Relaxed surfaces of Mg8Ga8F48NO3K4CsBaH4 (P1)

Miller indices refer to the conventional cell with roughly a = 10.3 Å, b = 10.3 Å, c = 10.2 Å, alpha = 89.9°, beta = 90.1°, gamma = 90.3°. A slab's termination, or an adsorbate's site, needn't be the most stable one. Unless it was free, the lattice is the bulk crystal's, which may come from another functional.

A (-111) slab (2 Ba, 2 Cs, 96 F, 16 Ga, 8 H, 8 K, 16 Mg, 2 N and 6 O atoms), relaxed in r2SCAN with the first 55 atoms held:
156
Lattice="14.4649 0 0 -7.2768 12.5537 0 0 0 28.2333" pbc="T T F"
Ga 8.024 8.918 12.145
Mg 0.831 2.645 12.215
Mg 8.107 2.628 12.209
Ga 11.705 2.605 12.162
Mg -1.042 5.752 12.2
Mg -2.839 8.84 12.166
Mg -4.68 12.063 12.169
Mg 2.588 12.086 12.21
Ga 4.466 2.612 12.278
Mg 6.307 5.728 12.287
Ga 0.783 8.915 12.262
Mg 4.415 8.877 12.276
F -1.017 2.041 12.532
F -2.442 4.406 12.545
F -4.716 8.299 12.53
F -6.125 10.742 12.46
F 0.37 4.483 12.637
F 7.837 4.554 12.577
F 2.545 8.369 12.648
F -3.364 10.682 12.647
F 6.23 2.121 12.659
F 4.915 4.39 12.692
F 1.258 10.683 12.67
F 4.11 10.812 12.687
K 2.618 5.709 13.221
H 6.547 0.546 13.533
H 0.034 11.762 13.536
O -0.732 12.212 13.92
F 11.267 2.363 14.021
F 7.566 8.684 13.988
F 9.985 0.011 14.141
F 2.597 0.052 14.123
F 1.243 2.345 14.132
F 4 2.333 14.137
F 8.596 2.435 14.128
F -1.09 6.253 14.12
F -2.362 8.575 14.131
F 0.331 8.616 14.113
F 6.376 6.304 14.17
F 4.887 8.651 14.159
O 5.568 11.746 14.603
N 4.642 11.193 14.651
K 9.145 5.365 14.85
Ba -2.763 11.012 15.149
Ga 2.564 1.616 15.197
Ga 9.901 1.602 15.161
Ga -1.013 7.754 15.195
Ga 6.283 7.889 15.173
Cs -0.962 3.665 16.002
H 9.067 9.01 16.131
F 11.27 0.862 16.197
F 9.974 3.187 16.181
F 0.326 7.029 16.238
F 7.73 7.235 16.193
F 6.262 9.446 16.199
F -4.716 10.392 7.788
F -1.4 4.583 7.882
F 5.424 4.63 8.084
F 3.941 10.591 8.219
F 6.263 2.053 8.315
F 2.547 8.234 8.324
F 1.136 10.667 8.264
F -0.764 1.957 8.422
O -1.49 7.525 8.846
F -4.164 7.828 8.867
K 11.533 0.397 9.01
K 1.544 0.765 9.004
N -2.266 6.844 9.159
Ba 4.414 6.843 9.214
Ga 2.516 9.916 9.16
Ga 6.175 3.521 9.322
Ga -0.911 3.585 9.265
Ga -4.465 9.65 9.36
Cs -0.747 11.986 10.013
F 0.65 3.181 10.184
F -4.582 11.353 10.236
F 12.107 2.933 10.258
F 7.692 3.066 10.266
F -0.947 5.189 10.296
F 6.28 5.176 10.341
O 2.216 5.677 10.271
F 8.485 9.096 10.256
F -2.884 9.441 10.259
F 4.775 2.932 10.397
H 1.896 4.772 10.394
F 3.843 9.077 10.394
F 1.164 9.154 10.433
F 2.592 11.445 10.359
H 1.47 6.248 10.516
K 9.663 5.681 10.868
F 1.356 0.884 11.585
F -2.464 7.008 11.592
F 11.255 0.864 11.69
F 6.259 9.292 11.728
F 4.065 0.838 11.849
F 9.965 3.155 11.751
F 4.809 6.958 11.833
F 7.646 7.098 11.765
F 8.446 0.778 11.872
F 0.368 7.094 11.877
F 2.719 3.238 11.968
F -0.979 9.428 11.985
F 3.963 0.792 16.228
F 2.585 3.168 16.235
F -2.512 7.036 16.291
F -1.113 9.275 16.323
F 1.299 0.85 16.393
F 8.624 0.902 16.398
F 5.076 7.073 16.42
O -4.939 9.819 16.384
H -5.664 10.433 16.621
F 7.705 11.277 17.63
F 6.345 1.138 17.745
F 2.722 7.471 17.716
F 0.491 11.248 17.681
F 4.107 5.021 17.832
F 13.587 1.109 17.853
F 8.582 5.055 17.928
F -2.264 11.282 18.027
Mg 11.712 0.616 18.068
Mg 4.504 0.659 18.081
Mg 9.911 3.616 18.066
Mg 2.69 3.675 18.088
F 11.239 5.11 18.058
Ga -2.706 6.885 18.138
Mg 0.905 6.873 18.089
Mg 8.012 6.917 18.102
Mg -0.847 9.937 18.138
Mg 6.298 9.964 18.051
Ga 8.098 0.521 18.225
F 1.373 5.047 18.196
Ga 0.875 0.538 18.291
Ga 4.444 6.846 18.268
F 4.97 11.329 18.261
F 9.972 7.322 18.44
F 2.725 0.006 18.513
F 9.909 0.043 18.58
F 1.342 2.328 18.645
F 8.533 2.374 18.623
F 11.3 2.423 18.599
K 6.285 3.714 18.58
F -1.011 6.424 18.555
F 4.95 8.67 18.562
F 4.071 2.425 18.683
F 6.282 6.327 18.662
F -2.343 8.641 18.693
F 0.451 8.667 18.738
F 7.687 8.734 18.666
K 2.714 9.976 18.878
K -4.662 10.112 19.253
H -1.7 3.15 19.535
H -0.187 3.278 19.657
F 7.483 0.083 19.863
O -1.01 3.709 19.911
F 3.849 6.63 19.948
F -6.785 12.44 19.921

A (-111) slab (2 Ba, 2 Cs, 96 F, 16 Ga, 8 H, 8 K, 16 Mg, 2 N and 6 O atoms), relaxed in r2SCAN with the first 61 atoms held:
156
Lattice="14.4649 0 0 -7.2768 12.5537 0 0 0 28.8207" pbc="T T F"
F 1.247 0.812 12.195
F 9.964 3.115 12.304
F -2.461 7 12.266
F 7.593 7.132 12.316
F 6.244 9.414 12.33
F 11.314 0.807 12.375
F 4.042 0.839 12.46
F 8.437 0.752 12.492
F 2.724 3.189 12.517
F 4.825 6.997 12.469
F 0.386 7.123 12.454
F -0.962 9.446 12.481
Ga 11.705 2.605 12.75
Ga 8.024 8.918 12.732
Mg 0.831 2.645 12.802
Mg 8.107 2.628 12.796
Mg -1.042 5.752 12.788
Mg -2.839 8.84 12.754
Ga 0.783 8.915 12.849
Mg -4.68 12.063 12.756
Mg 2.588 12.086 12.798
Ga 4.466 2.612 12.866
Mg 6.307 5.728 12.875
Mg 4.415 8.877 12.863
F -6.125 10.742 13.047
F -1.017 2.041 13.12
F -2.442 4.406 13.132
F -4.716 8.299 13.118
F 6.23 2.121 13.246
F 0.37 4.483 13.224
F 7.837 4.554 13.164
F 2.545 8.369 13.236
F -3.364 10.682 13.234
F 4.915 4.39 13.279
F 1.258 10.683 13.257
F 4.11 10.812 13.275
K 2.618 5.709 13.808
H 6.547 0.546 14.12
H 0.034 11.762 14.123
O -0.732 12.212 14.508
F 11.267 2.363 14.608
F 7.566 8.684 14.575
F 9.985 0.011 14.729
F 2.597 0.052 14.71
F 1.243 2.345 14.719
F 4 2.333 14.725
F 8.596 2.435 14.715
F -1.09 6.253 14.707
F -2.362 8.575 14.718
F 0.331 8.616 14.701
F 4.887 8.651 14.746
F 6.376 6.304 14.758
N 4.642 11.193 15.239
O 5.568 11.746 15.19
K 9.145 5.365 15.437
Ga 9.901 1.602 15.748
Ba -2.763 11.012 15.736
Ga 2.564 1.616 15.784
Ga -1.013 7.754 15.782
Ga 6.283 7.889 15.76
Cs -0.962 3.665 16.589
H 6.742 9.293 8.398
F -0.474 3.094 8.462
F 5.518 4.641 8.649
O -2.24 8.002 8.622
O 6.793 8.345 8.573
F -3.375 10.65 8.628
H 7.747 8.194 8.665
F -4.793 8.368 8.822
F 1.292 10.704 8.811
F 6.218 2.039 8.917
F 4.17 10.406 8.879
F 2.576 8.215 8.997
F -6.183 10.917 8.977
F -2.564 4.85 9.294
N -2.97 7.611 9.323
K 1.541 1.028 9.5
Ba 4.661 6.985 9.626
Ga 2.612 9.931 9.743
Ga -4.704 10.088 9.72
Ga 6.178 3.517 9.904
Ga -1.116 3.897 9.901
Cs -0.971 11.833 10.099
K 5.546 11.517 10.731
O 2.395 5.689 10.843
H 1.624 6.274 10.825
F -3.299 9.177 10.825
F 12.207 2.805 10.909
F 0.395 3.076 10.868
F 7.664 3.059 10.889
H 2.013 4.802 10.882
F -0.664 5.384 10.87
F 8.514 9.209 10.939
F -4.481 11.577 10.87
F 4.794 2.91 11.014
F 6.231 5.155 10.965
F 3.944 9.09 11.026
F 2.791 11.399 10.989
F 1.248 9.228 11.058
K 9.954 5.579 11.173
H 8.864 9.47 15.824
K 6.27 2.549 16.133
K 2.118 9.628 16.531
O -5.144 9.925 16.547
F 11.248 0.839 16.804
F 4.034 0.857 16.799
F 8.488 1.023 16.848
F 2.665 3.185 16.842
F 9.997 3.219 16.808
F 0.346 7.007 16.823
F 4.923 6.977 16.835
F 7.692 7.178 16.833
F -2.443 6.951 16.933
F -1.101 9.244 16.926
F 6.18 9.378 16.866
F 1.34 0.825 16.989
H -5.827 10.489 16.956
F 0.405 11.275 17.577
F 7.699 11.208 18.237
F 6.3 1.009 18.281
F 13.539 1.029 18.362
F 2.744 7.38 18.395
F 8.595 4.987 18.532
F -2.362 11.252 18.528
Ga 8.044 0.322 18.631
Ga 4.518 6.838 18.638
Mg 11.655 0.522 18.683
Mg 4.436 0.641 18.705
Mg 9.821 3.493 18.736
Mg 2.624 3.617 18.744
Mg 8.033 6.829 18.71
Mg 0.838 6.875 18.694
Mg 6.274 9.916 18.735
F 1.318 5.038 18.789
F 11.238 5.081 18.829
Ga -2.699 6.856 18.773
Mg -0.726 10.153 18.772
F 4.957 11.256 18.792
Ga 0.807 0.505 18.879
F 2.521 12.375 18.936
F 3.944 5.139 18.952
F 9.965 7.318 18.998
F 0.51 8.73 19.099
F -4.609 12.539 19.128
F 8.476 2.083 19.222
F 1.27 2.293 19.205
F 4.034 2.408 19.228
F 6.218 6.3 19.152
F 4.902 8.521 19.247
F 11.194 2.291 19.254
F -1 6.376 19.267
F -2.316 8.601 19.304
F 7.63 8.641 19.319
K -4.64 10.011 19.579
F -0.025 11.747 19.927
F -6.904 12.424 20.501

A (1-10) slab (2 Ba, 2 Cs, 96 F, 16 Ga, 8 H, 8 K, 16 Mg, 2 N and 6 O atoms), relaxed in r2SCAN with the first 55 atoms held:
156
Lattice="10.2105 0 0 0.0076 14.5102 0 0 0 29.7507" pbc="T T F"
F 5.693 3.675 12.09
K 1.696 0.036 12.827
K 1.793 7.276 12.807
F 3.664 5.112 13.308
F 3.754 9.534 13.334
F 6.398 1.349 13.408
F 3.699 2.292 13.369
F 6.41 5.999 13.393
F 6.399 8.661 13.412
F 3.724 12.294 13.372
F 6.346 13.212 13.437
Ga 2.514 3.694 13.741
Ba 7.703 3.658 13.729
Ga 2.543 10.896 13.745
Ga 7.649 7.367 13.828
Ga 7.639 14.472 13.836
F 1.238 2.365 14.139
F 1.267 12.21 14.108
F 1.229 5.016 14.164
F 8.939 8.635 14.226
F 1.315 9.537 14.161
F 8.891 13.172 14.224
F 8.885 1.334 14.268
F 8.889 5.985 14.293
F 0.849 0.013 15.458
F 3.165 3.72 15.54
F 3.214 10.906 15.549
Mg 0.084 1.795 15.649
F 0.848 7.296 15.598
Mg 0.02 9.161 15.603
Mg 0.046 12.721 15.584
F 7.025 0.017 15.663
F 9.534 3.637 15.695
Mg 0.032 5.469 15.674
F 7.044 7.344 15.655
Cs 6.471 10.909 15.658
F 9.545 10.933 15.717
O 6.281 3.848 16.104
O 3.368 7.372 16.153
K 3.421 0.057 16.415
H 5.6 3.248 16.436
H 6.073 4.698 16.522
N 2.518 7.357 16.819
F 1.461 2.259 16.98
F 1.366 5.036 17.035
F 1.421 9.515 16.976
F 1.426 12.308 16.956
F 8.989 13.225 17.041
F 9.002 1.337 17.068
F 8.935 5.968 17.064
F 8.987 8.615 17.054
Ga 2.626 3.676 17.381
Ga 2.604 10.933 17.384
Ga 7.719 0.025 17.475
Ga 7.693 7.325 17.476
F 10.028 11.059 7.768
F 0.038 7.394 7.892
F 0.55 0.075 8.113
F 9.687 3.682 8.09
F 3.443 3.862 8.28
F 8.047 1.123 8.546
Mg 10.144 5.555 8.506
F 7.1 7.288 8.476
F 2.29 11.97 8.498
Mg 9.848 9.327 8.64
Mg 0.339 12.733 8.597
Cs 6.395 3.682 8.73
Mg 10.001 1.779 8.759
O 4.168 14.495 9.091
K 4.377 7.432 9.16
H 8.012 11.43 9.302
F 8.742 13.183 9.373
F 1.473 2.41 9.488
O 8.2 10.504 9.514
F 1.431 5.165 9.583
F 1.309 9.657 9.562
F 8.766 5.692 9.797
N 3.42 0 9.876
Ga 2.696 3.746 9.945
H 7.41 10.105 9.914
F 9.19 8.274 10.09
Ga 7.862 0.147 10.213
Ga 7.663 7.222 10.222
Ga 2.378 11.086 10.158
F 3.807 9.855 10.318
F 0.834 12.282 10.433
F 6.362 13.485 10.363
F 9.524 1.044 10.483
F 3.916 2.347 10.459
F 3.859 5.097 10.529
F 6.324 5.973 10.617
F 6.484 8.676 10.603
F 6.643 1.499 10.731
F 3.608 12.436 10.68
H 9.298 4.591 11.052
O 9.408 3.818 11.623
H 0.153 3.674 11.696
F 4.338 0.072 11.816
F 1.977 3.676 11.81
F 4.342 7.417 11.794
F 5.873 10.991 11.902
Mg 5.079 1.869 12.007
Mg 5.031 5.572 12.046
F 8.267 7.143 12.041
Mg 5.122 9.216 11.974
F 1.875 10.685 11.961
Mg 5.155 12.754 11.951
F 8.247 14.184 12.037
K 9.212 11.193 12.342
F 4.014 2.429 17.649
F 3.941 9.681 17.75
F 6.354 6.094 17.848
F 3.849 12.28 17.816
F 6.422 13.219 17.818
F 3.786 5.049 17.895
H 9.119 11.655 17.929
F 6.542 8.729 17.974
H 9.051 10.1 18.049
F 6.552 1.323 18.074
O 8.943 10.927 18.542
F 1.847 3.515 19.12
F 1.819 10.83 19.105
F 4.311 0.163 19.161
Mg 5.132 1.995 19.317
F 8.43 7.292 19.271
F 4.335 7.428 19.331
Mg 5.112 9.228 19.335
Mg 5.069 12.879 19.314
F 8.432 14.265 19.284
F 5.831 3.802 19.371
Mg 5.094 5.595 19.352
F 5.848 11.073 19.488
K 8.601 4.187 20.515
F 3.682 2.486 20.551
F 3.688 9.827 20.595
F 6.45 6.213 20.656
F 3.593 12.465 20.719
F 6.431 13.421 20.662
F 3.736 5.133 20.807
F 6.414 8.823 20.849
K 1.892 0.376 20.887
Ga 7.719 0.354 20.918
F 6.305 1.482 20.873
Ga 2.408 3.853 20.876
Ga 2.33 11.128 20.872
F 1.14 5.16 21.046
Ga 7.74 7.523 20.995
Ba 8.201 11.352 20.958
F 8.95 1.661 21.067
K 2.213 7.528 21.116
F 0.951 12.341 21.073
F 8.876 8.934 21.385
F 1.647 2.737 22.044
F 8.586 6.388 22.067
F 1.614 9.991 22.05
F 8.464 13.719 22.113

A (1-11) slab (2 Ba, 2 Cs, 96 F, 16 Ga, 8 H, 8 K, 16 Mg, 2 N and 6 O atoms), relaxed in r2SCAN with the first 53 atoms held:
156
Lattice="14.5102 0 0 -7.2455 12.5518 0 0 0 29.6384" pbc="T T F"
F 3.595 9.998 12.527
F 1.284 6.118 12.581
F 5.935 6.132 12.601
F 8.606 6.158 12.637
F -3.679 9.968 12.645
N -0.091 1.525 12.745
F -1.367 6.116 12.664
F -5.013 12.443 12.735
F -0.028 3.594 12.773
F 2.264 12.435 12.809
F 4.926 12.435 12.761
F 7.255 3.67 12.89
F -2.364 12.395 12.889
K 7.21 1.019 13.599
O -0.106 1.218 13.78
F 0.001 7.874 14.102
F 7.236 7.905 14.088
F 3.546 1.736 14.163
F 10.871 1.694 14.182
F -2.27 4.046 14.215
F 2.251 4.112 14.164
F 4.902 4.118 14.19
F 9.567 4.117 14.229
F -1.38 10.181 14.188
F 1.315 10.247 14.17
F 5.869 10.232 14.152
F 8.555 10.257 14.161
H -3.229 11.784 14.843
K -3.612 8.577 14.873
O 3.592 7.798 14.986
H -4.679 11.349 15.046
Ga -0.007 9.453 15.224
Ga 7.204 9.477 15.205
Ga 3.573 3.308 15.253
Ga 10.881 3.286 15.264
K 7.231 4.504 15.526
H 2.824 8.018 15.536
H 4.365 8.018 15.525
O -3.829 11.421 15.508
K -0.009 4.439 15.596
Cs 3.62 11.527 15.979
F 4.973 2.557 16.243
F 9.482 2.539 16.252
F 12.243 2.535 16.301
F 2.154 2.622 16.272
F -1.319 8.643 16.298
F 1.303 8.675 16.309
F 5.913 8.667 16.298
F 8.56 8.702 16.261
F 0.002 11.068 16.299
F 7.185 11.061 16.315
F 3.583 4.839 16.412
F 10.922 4.827 16.424
F 3.483 11.791 7.851
F -1.057 5.569 8.017
F 8.305 5.753 8.064
F -3.045 12.384 8.073
F 6.614 3.494 8.283
F 1.6 5.927 8.37
F 5.583 6.013 8.375
F -3.588 9.595 8.46
K 3.679 4.29 8.716
H 2.868 7.092 8.945
H 4.441 7.062 8.994
Ga 7.021 5.093 9.154
Cs -3.725 6.675 9.183
K 6.125 1.222 9.334
Ga 0.119 5.412 9.325
Ga -3.524 11.172 9.267
O 3.637 7.366 9.478
Ga 3.574 11.579 9.55
F 1.343 4.347 10.289
F 8.324 4.369 10.35
F 4.988 10.784 10.279
F 2.128 10.851 10.319
F -5.018 11.022 10.267
F 5.715 4.433 10.417
F -1.179 4.566 10.396
F 7.203 6.769 10.362
F 0.02 6.961 10.383
F -2.079 10.956 10.358
F 3.756 0.61 10.49
F 10.833 0.624 10.456
F 10.827 4.744 11.753
F 8.567 8.7 11.81
F 3.596 4.796 11.899
F -1.386 8.673 11.892
F 1.287 8.665 11.931
F 5.918 8.654 11.89
F 2.242 2.341 11.961
F 5.036 2.286 12.046
F 9.466 2.323 12.025
F 12.248 2.334 12.006
F 7.237 11.243 11.968
Ga 7.327 7.378 12.112
Mg -5.483 10.583 12.131
F -0.054 11.308 12.077
Mg 1.777 4.202 12.193
Mg -1.9 4.286 12.178
Mg 9.022 4.273 12.167
Ga -0.112 7.406 12.234
Ba 3.627 7.402 12.188
Mg 5.491 10.587 12.216
Ga 3.588 1.079 12.26
Ga 10.847 1.143 12.327
Mg 5.466 4.2 12.276
Mg -1.842 10.545 12.255
Mg 1.708 10.589 12.262
F 8.57 0.348 17.747
F 5.859 0.347 17.775
F 3.66 8.933 17.789
F 9.392 6.494 17.86
F -2.323 6.555 17.912
F 2.23 6.447 17.973
F -3.744 8.934 18.009
F 13.153 0.29 18.124
Mg 5.392 2.218 18.067
Mg 9.107 2.16 18.088
Mg 1.794 2.27 18.125
Mg 8.927 8.336 18.083
Ga 7.137 11.497 18.093
Ga 0.057 11.601 18.133
Mg 12.578 2.22 18.15
Ga 3.56 5.258 18.2
Mg -1.768 8.4 18.23
Mg 5.42 8.431 18.171
Ba -3.618 11.529 18.16
F 1.216 0.273 18.257
F -0.047 2.668 18.252
F 7.227 2.692 18.298
Ga 10.833 5.306 18.289
Mg 1.853 8.393 18.295
F -1.358 10.337 18.35
F 4.849 6.546 18.504
F 1.346 10.335 18.544
F 3.577 1.603 18.576
F 9.451 4.015 18.588
F 8.502 10.312 18.614
F 10.845 1.645 18.682
F -2.299 4.039 18.712
F 4.9 4.03 18.686
F 0.015 7.838 18.675
F 5.914 10.305 18.727
F 7.191 7.881 18.757
F 2.335 4.014 18.861
N 7.491 5.224 18.903
F -0.182 12.024 19.933
O 7.496 5.302 19.989
F 10.785 5.815 20.041
K -1.086 6.017 20.197
F 2.26 8.198 20.161
F -1.995 8.503 20.208
H -2.505 10.036 20.619
H -1.837 11.434 20.6
O -2.697 11.001 20.74
K 0.367 9.573 20.885
